Relaxed structures: I4/mcm W5Si3(100) on P4/nmm Ta2Se(001)

1 cell of W5Si3(100) on 4 of Ta2Se(001), with [001] along [110]; the film is strained by −0.8% and −3.3% in the plane and +1.6% along its normal. The learned potential PET-MAD placed the film on the substrate, for up to three pairs of terminations. DFT then relaxed up to 6 Å on each side of the interface, with the rest of the substrate held and the rest of the film rigid, and the same atoms of each slab alone.

The interface (16 Se, 18 Si, 32 Ta and 30 W atoms), relaxed in r2SCAN+rVV10:
96
Lattice="3.3664 3.3664 0 -6.7328 6.7328 0 0 0 48" pbc="T T F"
Se -0.003 1.685 7.209
Se -3.369 5.052 7.209
Se -0.003 5.052 7.209
Se -3.369 8.418 7.209
Ta -1.686 3.363 8.418
Ta 1.68 3.363 8.418
Ta -5.053 6.729 8.418
Ta -1.686 6.729 8.418
Ta 0.001 1.684 10.021
Ta -3.366 5.05 10.021
Ta 0.001 5.05 10.021
Ta -3.365 8.416 10.021
Ta -1.683 3.366 11.54
Ta 1.683 3.366 11.54
Ta -5.05 6.733 11.54
Ta -1.683 6.733 11.54
Ta 0 1.683 13.167
Ta -3.366 5.05 13.167
Ta 0 5.05 13.167
Ta -3.366 8.416 13.167
Se -1.683 3.366 14.38
Se 1.683 3.366 14.38
Se -5.05 6.733 14.38
Se -1.683 6.733 14.38
Se 0 1.683 17.156
Se -3.366 5.05 17.156
Se 0 5.05 17.156
Se -3.366 8.416 17.156
Ta -1.683 3.366 18.369
Ta 1.683 3.366 18.369
Ta -5.05 6.733 18.369
Ta -1.683 6.733 18.369
Ta 0 1.683 19.996
Ta -3.366 5.05 19.996
Ta 0 5.05 19.996
Ta -3.366 8.416 19.996
Ta -1.682 3.366 21.525
Ta 1.68 3.364 21.515
Ta -5.049 6.732 21.493
Ta -1.678 6.735 21.514
Ta -0.039 1.7 23.161
Ta -3.322 5.032 23.161
Ta 0.003 5.049 23.154
Ta -3.364 8.416 23.213
Se -5.047 6.732 24.183
Se -1.681 3.366 24.417
Se 1.665 3.383 24.366
Se -1.66 6.714 24.365
W -4.722 8.156 26.256
W -1.995 8.67 26.254
Si -0.298 0.366 27.129
Si -3.052 6.359 27.128
W 0.728 2.656 28.131
W -0.712 7.436 28.13
Si -1.675 3.363 28.507
Si 0.009 5.046 28.47
W -5.04 6.729 28.824
W -3.357 8.412 28.82
W -1.034 1.036 29.506
W -2.315 5.689 29.506
Si 1.393 1.972 30.45
Si -4.74 4.752 30.452
W -2.997 3 30.874
W -0.352 3.725 30.874
W -6.422 6.426 31.449
W -3.659 7.032 31.45
Si -1.397 1.398 31.998
Si -1.953 5.325 31.998
W 1.026 2.345 32.882
W -4.371 4.382 32.886
W -1.675 3.359 33.63
W 0.006 5.043 33.634
Si -5.042 6.73 33.633
Si -3.358 8.412 33.631
W -0.658 0.662 34.381
W -2.69 6.064 34.378
Si 0.302 3.063 35.27
Si -3.652 3.659 35.268
W -5.368 5.377 35.787
W -4.71 8.084 35.79
W -2.051 2.056 36.389
W -1.298 4.67 36.387
Si -0.303 0.308 36.804
Si -3.046 6.414 36.801
W 0.651 2.721 37.761
W -3.997 4.003 37.756
W -5.04 6.729 38.424
W -3.354 8.411 38.419
Si -1.675 3.361 38.803
Si 0.008 5.044 38.801
W -0.958 0.96 39.149
W -2.388 5.761 39.146
Si 1.255 2.117 40.189
Si -4.598 4.605 40.18
W -6.321 6.332 40.843
W -3.746 7.127 40.841

The strained slab of I4/mcm W5Si3(100) alone (18 Si and 30 W atoms), relaxed in r2SCAN+rVV10:
48
Lattice="3.3664 3.3664 0 -6.7328 6.7328 0 0 0 28" pbc="T T F"
W -5.389 5.397 6.793
W -4.678 8.053 6.793
Si -0.425 0.434 7.325
Si -2.908 6.283 7.325
W 0.715 2.661 8.478
W -4.049 4.058 8.479
Si -1.667 3.359 8.86
Si 0.016 5.043 8.862
W -5.033 6.726 9.155
W -3.35 8.409 9.154
W -1.006 1.015 9.856
W -2.328 5.704 9.857
Si 1.402 1.974 10.802
Si -4.736 4.745 10.803
W -2.99 2.999 11.249
W -0.345 3.719 11.248
W -6.399 6.408 11.82
W -3.668 7.044 11.82
Si -1.385 1.389 12.362
Si -1.952 5.327 12.362
W 1.032 2.342 13.25
W -4.365 4.379 13.254
W -1.668 3.356 13.998
W 0.012 5.04 14.002
Si -5.036 6.727 14.001
Si -3.351 8.409 13.999
W -0.651 0.659 14.749
W -2.684 6.061 14.746
Si 0.308 3.06 15.639
Si -3.646 3.656 15.636
W -5.362 5.374 16.155
W -4.703 8.081 16.158
W -2.045 2.053 16.757
W -1.291 4.667 16.755
Si -0.297 0.305 17.172
Si -3.039 6.411 17.169
W 0.658 2.718 18.129
W -3.991 4 18.124
W -5.033 6.726 18.792
W -3.348 8.408 18.788
Si -1.669 3.357 19.171
Si 0.014 5.041 19.169
W -0.952 0.957 19.517
W -2.382 5.758 19.514
Si -4.592 4.602 20.549
Si 1.262 2.114 20.557
W -6.314 6.329 21.211
W -3.74 7.124 21.209
